Relaxed surfaces of Bi2Fe4O9 (Pbam)

Miller indices refer to the conventional cell with roughly a = 8.0 Å, b = 8.5 Å, c = 6.0 Å. A slab's termination, or an adsorbate's site, needn't be the most stable one. Unless it was free, the lattice is the bulk crystal's, which may come from another functional.

A (100) slab (16 Bi, 32 Fe and 72 O atoms), relaxed in r2SCAN:
120
Lattice="8.4508 0 0 0 12.0113 0 0 0 31.571" pbc="T T F"
Bi 5.468 0 7.256
Bi 5.468 6.005 7.256
O 3.769 0.001 8.43
O 3.769 6.005 8.43
O 6.167 1.422 8.541
O 6.167 4.583 8.541
O 6.162 7.429 8.543
O 6.162 10.588 8.543
O 3.575 3.003 8.641
O 3.572 9.008 8.642
Fe 6.665 3.003 9.337
Fe 6.665 9.008 9.338
Fe 4.028 1.536 9.671
Fe 4.028 4.47 9.671
Fe 4.029 7.541 9.67
Fe 4.029 10.476 9.67
O 8.284 3.003 10.064
O 8.285 9.008 10.061
O 5.243 3.003 10.707
O 5.243 9.008 10.707
O 4.804 0.001 10.909
O 2.511 1.51 10.867
O 2.511 4.495 10.867
O 4.804 6.005 10.909
O 2.512 7.515 10.867
O 2.512 10.501 10.867
Fe 1.353 3.003 11.019
Fe 1.354 9.008 11.018
Bi 6.949 0.001 11.221
Bi 6.949 6.005 11.221
Bi 2.769 0 12.358
Bi 2.769 6.006 12.358
O 0.605 0 12.589
Fe 5.612 3.003 12.553
O 0.605 6.005 12.589
Fe 5.613 9.008 12.553
O 6.716 1.472 12.773
O 0.818 3.003 12.768
O 6.716 4.534 12.773
O 6.716 7.477 12.773
O 0.818 9.008 12.767
O 6.716 10.54 12.773
O 4.185 3.003 13.656
O 4.185 9.008 13.656
Fe 0.004 1.56 13.797
Fe 0.004 4.446 13.797
Fe 0.004 7.566 13.796
Fe 0.004 10.451 13.796
O 1.778 1.442 14.827
O 1.778 4.564 14.827
O 1.779 7.447 14.826
O 1.779 10.57 14.826
Fe 2.871 3.003 14.917
O 7.725 3.003 14.925
Fe 2.871 9.008 14.917
O 7.726 9.008 14.925
O 7.896 0 14.989
O 7.896 6.006 14.989
Bi 5.731 0 15.221
Bi 5.731 6.005 15.221
Bi 1.506 0 16.35
Bi 1.506 6.006 16.35
O 3.671 0 16.582
O 3.5 3.003 16.646
O 3.671 6.006 16.582
O 3.5 9.008 16.646
O 6.004 1.442 16.745
Fe 7.096 3.003 16.654
O 6.004 4.564 16.745
O 6.004 7.448 16.744
Fe 7.096 9.008 16.654
O 6.004 10.569 16.744
Fe 4.229 1.56 17.775
Fe 4.229 4.446 17.775
Fe 4.229 7.566 17.774
Fe 4.229 10.451 17.774
O 8.411 3.003 17.915
O 8.41 9.008 17.915
O 2.491 1.472 18.798
O 5.043 3.003 18.804
O 2.491 4.534 18.798
O 2.491 7.478 18.798
O 5.044 9.008 18.803
O 2.491 10.539 18.798
O 4.831 0 18.982
Fe 1.387 3.003 19.018
O 4.831 6.006 18.982
Fe 1.387 9.008 19.018
Bi 6.994 0 19.213
Bi 6.994 6.006 19.213
Bi 2.723 -0.001 20.35
Bi 2.723 6.006 20.35
Fe 5.579 3.003 20.553
Fe 5.578 9.008 20.552
O 0.578 -0.001 20.662
O 6.738 1.51 20.704
O 6.738 4.496 20.704
O 0.578 6.006 20.662
O 6.737 7.516 20.704
O 6.737 10.501 20.704
O 1.017 3.003 20.864
O 1.017 9.008 20.864
O 4.06 3.003 21.51
O 4.059 9.008 21.507
Fe 8.255 1.536 21.901
Fe 8.255 4.47 21.901
Fe 8.254 7.542 21.9
Fe 8.254 10.475 21.9
Fe 2.439 3.003 22.233
Fe 2.439 9.008 22.234
O 7.797 3.003 22.929
O 7.8 9.008 22.93
O 1.936 1.423 23.028
O 1.936 4.582 23.028
O 1.941 7.428 23.03
O 1.941 10.589 23.03
O 7.995 -0.001 23.141
O 7.995 6.006 23.141
Bi 1.243 0 24.315
Bi 1.243 6.006 24.315

A (010) slab (16 Bi, 32 Fe and 72 O atoms), relaxed in r2SCAN with the first 72 atoms held:
120
Lattice="10.0116 0 0 -2.8065 9.6102 0 0 0 32.6132" pbc="T T F"
Bi 7.973 1.528 11.455
Bi 1.564 6.333 11.455
O 0.048 1.77 11.731
O 1.917 4.263 11.731
O 3.651 6.575 11.731
O 5.519 9.068 11.731
O 5.095 1.848 12.461
O 6.859 4.201 12.461
O -1.314 6.653 12.461
O 0.45 9.006 12.461
Bi 4.744 3.949 12.707
Bi -1.665 8.754 12.707
Fe 0.865 3.105 12.827
Fe 4.467 7.91 12.827
O -0.524 4.146 13.435
O 3.078 8.951 13.435
O 7.762 1.687 13.625
O 1.353 6.492 13.625
Fe 5.859 1.159 14.18
O 1.811 2.395 14.199
Fe 7.735 3.662 14.18
Fe -0.55 5.964 14.18
O 5.414 7.2 14.199
Fe 1.326 8.467 14.18
O 5.832 3.134 14.778
O -0.577 7.939 14.778
O 4.139 0.65 14.974
O 7.742 5.455 14.974
Fe 2.754 1.689 15.569
Fe 6.356 6.494 15.569
Bi 8.846 0.874 15.681
Bi 2.437 5.679 15.681
O 6.759 0.632 15.956
O 8.493 2.945 15.956
O 0.35 5.438 15.956
O 2.084 7.75 15.956
O 1.712 0.554 16.686
O 3.55 3.006 16.686
O 5.315 5.36 16.686
O 7.153 7.811 16.686
Bi 5.665 3.259 16.932
Bi -0.744 8.064 16.932
Fe -0.467 4.103 17.052
Fe 3.136 8.908 17.052
O 0.922 3.062 17.66
O 4.525 7.867 17.66
O 9.057 0.716 17.851
O 2.648 5.521 17.851
O 4.996 0.007 18.424
Fe 0.949 1.244 18.405
Fe 2.675 3.546 18.405
O 8.599 4.812 18.424
Fe 4.551 6.049 18.405
Fe 6.277 8.351 18.405
O 4.578 4.074 19.004
O -1.831 8.879 19.004
O 2.668 1.753 19.199
O 6.27 6.558 19.199
Fe 4.053 0.714 19.794
Fe 7.656 5.519 19.794
Bi 7.973 1.528 19.906
Bi 1.564 6.333 19.906
O 0.048 1.77 20.182
O 1.917 4.263 20.182
O 3.651 6.575 20.182
O 5.519 9.068 20.182
O 5.095 1.848 20.912
O 6.859 4.201 20.912
O -1.314 6.653 20.912
O 0.45 9.006 20.912
Bi 4.744 3.949 21.158
Bi -1.665 8.754 21.158
Bi 8.482 1.147 7.287
Bi 2.073 5.952 7.287
O 6.59 0.706 7.824
O 8.375 3.086 7.823
O 0.181 5.511 7.823
O 1.966 7.892 7.824
Fe -0.388 4.044 8.763
Fe 3.214 8.849 8.763
O 1.11 2.921 9.114
O 4.713 7.726 9.114
O 9.278 0.55 9.204
O 2.869 5.355 9.204
Fe 0.97 1.214 10.06
Fe 2.709 3.534 10.06
Fe 4.572 6.019 10.06
Fe 6.312 8.339 10.06
O -1.05 4.54 10.391
O 2.553 9.345 10.391
O 2.811 1.646 10.535
O 6.413 6.451 10.535
O 4.549 4.095 10.564
O -1.86 8.901 10.564
Fe 4.154 0.639 11.333
Fe 7.756 5.444 11.333
Fe 0.954 3.038 21.297
Fe 4.557 7.843 21.297
O 7.743 1.701 22.045
O 1.334 6.506 22.045
O -0.399 4.052 22.071
O 3.204 8.857 22.071
O 2.164 2.131 22.236
O 5.767 6.936 22.236
Fe 5.904 1.143 22.551
Fe 7.763 3.623 22.551
Fe -0.505 5.948 22.551
Fe 1.354 8.428 22.551
O 6.063 2.96 23.411
O -0.346 7.765 23.411
O 4.318 0.516 23.512
O 7.92 5.321 23.512
Fe 2.82 1.639 23.868
Fe 6.423 6.444 23.867
O 1.568 0.683 24.804
O 3.387 3.108 24.804
O 5.17 5.488 24.802
O 6.989 7.914 24.802
Bi 5.282 3.546 25.332
Bi -1.128 8.351 25.332

A (110) slab (16 Bi, 32 Fe and 72 O atoms), relaxed in r2SCAN with the first 52 atoms held:
120
Lattice="12.0113 0 0 -6.0056 11.6439 0 0 0 25.4618" pbc="T T F"
O -4.561 9.46 10.505
O -1.445 9.46 10.505
O 1.445 9.46 10.505
O 4.561 9.46 10.505
Bi 0 8.211 11.421
Bi 6.006 8.211 11.421
Fe -3.003 10.154 11.365
Fe 3.003 10.154 11.365
O 3.003 0.319 11.451
O 9.008 0.319 11.451
Fe 3.003 2.124 11.538
Fe 9.008 2.124 11.538
Bi 0 4.069 11.469
Bi 6.006 4.069 11.469
O -3.003 6.124 11.468
O 3.003 6.124 11.468
O 1.471 2.83 12.418
O 4.535 2.83 12.418
O 7.476 2.83 12.418
O 10.541 2.83 12.418
O -3.003 9.401 13.044
O 3.003 9.401 13.044
O 0 9.604 13.106
O 6.006 9.604 13.106
Fe -3.003 6.308 13.266
Fe 3.003 6.308 13.266
Bi 0 0.384 13.537
Bi 6.006 0.384 13.537
O 0 4.637 13.881
O 6.006 4.637 13.881
O -1.471 7.225 13.924
O 1.471 7.225 13.924
O 4.535 7.225 13.924
O 7.476 7.225 13.924
O 3.003 4.685 14.114
O 9.008 4.685 14.114
Fe -1.564 3.373 14.344
Fe 1.564 3.373 14.344
Fe 4.441 3.373 14.344
Fe 7.57 3.373 14.344
Fe -4.441 9.177 14.363
Fe -1.564 9.177 14.363
Fe 1.564 9.177 14.363
Fe 4.441 9.177 14.363
O 3.003 2.068 14.638
O 9.008 2.068 14.638
O 0 2.141 14.838
O 6.006 2.141 14.838
O -4.561 11.179 14.833
O -1.445 11.179 14.833
O 1.445 11.179 14.833
O 4.561 11.179 14.833
O 3.002 2.396 7.292
O 9.008 2.396 7.292
O 0 3.43 7.481
O 6.006 3.43 7.481
Fe 3.002 0.444 7.711
Fe 9.008 0.444 7.711
Bi 0 5.659 7.659
Bi 6.006 5.659 7.659
O -3.003 10.177 7.886
O 3.003 10.177 7.886
O 0 10.15 8.254
O 6.005 10.15 8.254
O 1.439 0.898 8.544
O 4.567 0.898 8.541
O 7.445 0.898 8.544
O 10.573 0.898 8.541
Fe 1.544 2.91 8.525
Fe 4.462 2.911 8.524
Fe 7.549 2.91 8.525
Fe 10.468 2.911 8.524
Fe -4.473 9.023 8.575
Fe -1.533 9.022 8.575
Fe 1.532 9.023 8.575
Fe 4.473 9.022 8.575
O -3.003 7.682 8.727
O 0 7.688 8.743
O 3.002 7.682 8.727
O 6.005 7.688 8.743
O -1.512 5.043 8.967
O 1.51 5.042 8.97
O 4.494 5.043 8.967
O 7.515 5.042 8.97
Fe -3.003 6.022 9.626
Fe 3.002 6.022 9.626
Bi -0.001 0.153 9.815
Bi 6.005 0.153 9.815
O 3.003 2.939 9.903
O 9.009 2.939 9.903
O -0.001 2.566 9.969
O 6.005 2.566 9.969
Bi 0.043 6.387 15.302
Bi 6.048 6.387 15.302
Fe 3.053 0.441 15.507
Fe 9.059 0.441 15.507
O 0.021 8.762 15.616
O 6.027 8.762 15.616
O -2.992 9.085 15.68
O 3.014 9.085 15.68
O 1.367 3.816 16.275
O 7.373 3.815 16.275
O -1.477 3.924 16.354
O 4.529 3.924 16.354
Fe 2.875 4.808 16.354
Fe 8.881 4.808 16.354
O 2.371 6.466 16.674
O 8.376 6.466 16.674
Bi -0.408 2.246 17.028
Bi 5.598 2.246 17.028
O 3.872 1.041 17.058
O 9.878 1.041 17.058
Fe -3.139 8.138 17.287
Fe 2.867 8.138 17.287
Bi -0.204 9.678 17.56
Bi 5.802 9.678 17.561
O -1.454 8.13 18.028
O 4.551 8.13 18.028
O -4.485 8.878 18.273
O 1.521 8.878 18.273

A (001) slab (16 Bi, 32 Fe and 72 O atoms), relaxed in r2SCAN:
120
Lattice="8.4508 0 0 0 16.0206 0 0 0 26.4713" pbc="T T F"
O 4.28 9.706 7.289
Bi 6.377 9.677 7.346
O 7.318 13.803 7.325
Bi 1.362 15.446 7.334
O 3.457 15.411 7.256
O 0.405 11.264 7.364
Bi 5.27 13.817 7.64
Bi 2.455 11.281 7.688
O 6.328 11.399 8.624
Fe 8.072 12.542 8.558
O 1.415 13.729 8.572
O 1.861 0.988 8.68
O 1.249 5.373 8.692
O 5.919 8.1 8.655
O 6.476 3.763 8.756
O 2.167 9.587 8.849
O 5.568 15.481 8.803
Fe 3.801 0.438 8.93
Fe 3.914 8.637 8.941
Fe 8.077 4.559 9.036
O 3.835 12.518 9.677
O 4.558 1.66 10.119
Fe 5.28 3.42 10.09
Fe 2.452 5.642 10.077
O 3.201 7.396 10.136
Fe 5.26 11.404 10.219
O 0.528 11.568 10.159
O 7.256 13.57 10.158
Fe 2.436 13.683 10.206
Fe 0.938 1.621 10.255
Fe 6.8 7.494 10.272
O 4.549 9.749 10.347
O 3.2 15.323 10.341
Fe 6.724 15.328 10.331
O 0.348 3.338 10.361
O 3.857 4.518 10.394
O 7.397 5.775 10.391
Fe 1.014 9.802 10.358
O 8.09 0.434 10.626
O 8.087 8.696 10.669
Fe 8.082 12.541 11.581
Fe 3.885 0.559 11.715
O 2.161 1.548 11.711
Fe 3.805 8.555 11.731
O 6.341 11.533 11.742
O 6.332 3.524 11.761
Fe 8.068 4.525 11.756
O 1.429 5.53 11.782
O 5.599 7.568 11.759
O 2.166 9.623 11.84
O 1.414 13.57 11.778
O 5.592 15.499 11.844
Bi 2.384 3.148 13.095
Bi 5.348 5.985 13.121
O 4.456 1.764 13.198
Bi 6.627 1.981 13.213
Bi 1.097 7.068 13.196
O 3.286 7.35 13.214
O 0.228 11.334 13.174
O 7.52 13.749 13.169
O 0.228 3.324 13.297
O 7.52 5.739 13.302
O 4.456 9.774 13.273
Bi 6.627 9.991 13.258
Bi 1.097 15.079 13.276
O 3.286 15.36 13.258
Bi 2.384 11.159 13.376
Bi 5.348 13.996 13.35
O 2.166 1.612 14.631
O 5.592 7.489 14.627
Fe 3.805 0.544 14.74
O 6.341 3.523 14.729
O 1.414 5.56 14.693
O 6.332 11.535 14.71
Fe 8.068 12.536 14.716
O 1.429 13.541 14.69
O 5.599 15.578 14.712
Fe 3.885 8.569 14.757
O 2.161 9.558 14.76
Fe 8.082 4.531 14.891
O 8.087 0.685 15.802
O 8.09 8.444 15.845
O 4.549 1.739 16.124
Fe 1.014 1.791 16.113
O 3.2 7.312 16.13
Fe 6.724 7.318 16.141
O 0.348 11.349 16.11
O 3.857 12.528 16.078
O 7.397 13.785 16.08
Fe 0.938 9.631 16.216
Fe 6.8 15.504 16.2
Fe 5.26 3.393 16.253
O 0.528 3.558 16.312
O 7.256 5.56 16.313
Fe 2.436 5.672 16.266
O 3.201 15.406 16.335
O 4.558 9.67 16.352
Fe 5.28 11.431 16.381
Fe 2.452 13.652 16.394
O 3.835 4.508 16.795
Fe 8.077 12.569 17.435
Fe 3.914 0.626 17.53
Fe 3.801 8.449 17.541
O 2.167 1.577 17.623
O 5.568 7.471 17.668
O 6.476 11.774 17.715
O 5.919 0.09 17.816
O 6.328 3.389 17.847
O 1.861 8.998 17.791
O 1.249 13.383 17.779
Fe 8.072 4.532 17.914
O 1.415 5.719 17.899
Bi 2.455 3.271 18.784
Bi 5.27 5.806 18.832
Bi 6.377 1.667 19.125
O 0.405 3.254 19.108
O 7.318 5.792 19.146
Bi 1.362 7.436 19.137
O 4.28 1.696 19.182
O 3.457 7.401 19.216
